Relaxed crystal structures

Ca3Co4Ga4 (I-43m), relaxed in r2SCAN:
{"group": "I-43m", "cell": {"a": 7.376}, "sites": [["Ca", "6b", 0, 0.5, 0.5], ["Co", "8c", 0.1169, 0.1169, 0.1169], ["Ga", "8c", 0.3011, 0.3011, 0.3011]]}

CaCo2 (Fd-3m), relaxed in r2SCAN:
{"group": "Fd-3m", "origin": 2, "cell": {"a": 7.215}, "sites": [["Ca", "8a", 0.125, 0.125, 0.125], ["Co", "16d", 0.5, 0.5, 0.5]]}

Fe2CoGa (F-43m), relaxed in PBE:
{"group": "F-43m", "cell": {"a": 5.73}, "sites": [["Ga", "4a", 0, 0, 0], ["Fe", "4b", 0.5, 0.5, 0.5], ["Fe", "4c", 0.25, 0.25, 0.25], ["Co", "4d", 0.75, 0.75, 0.75]]}
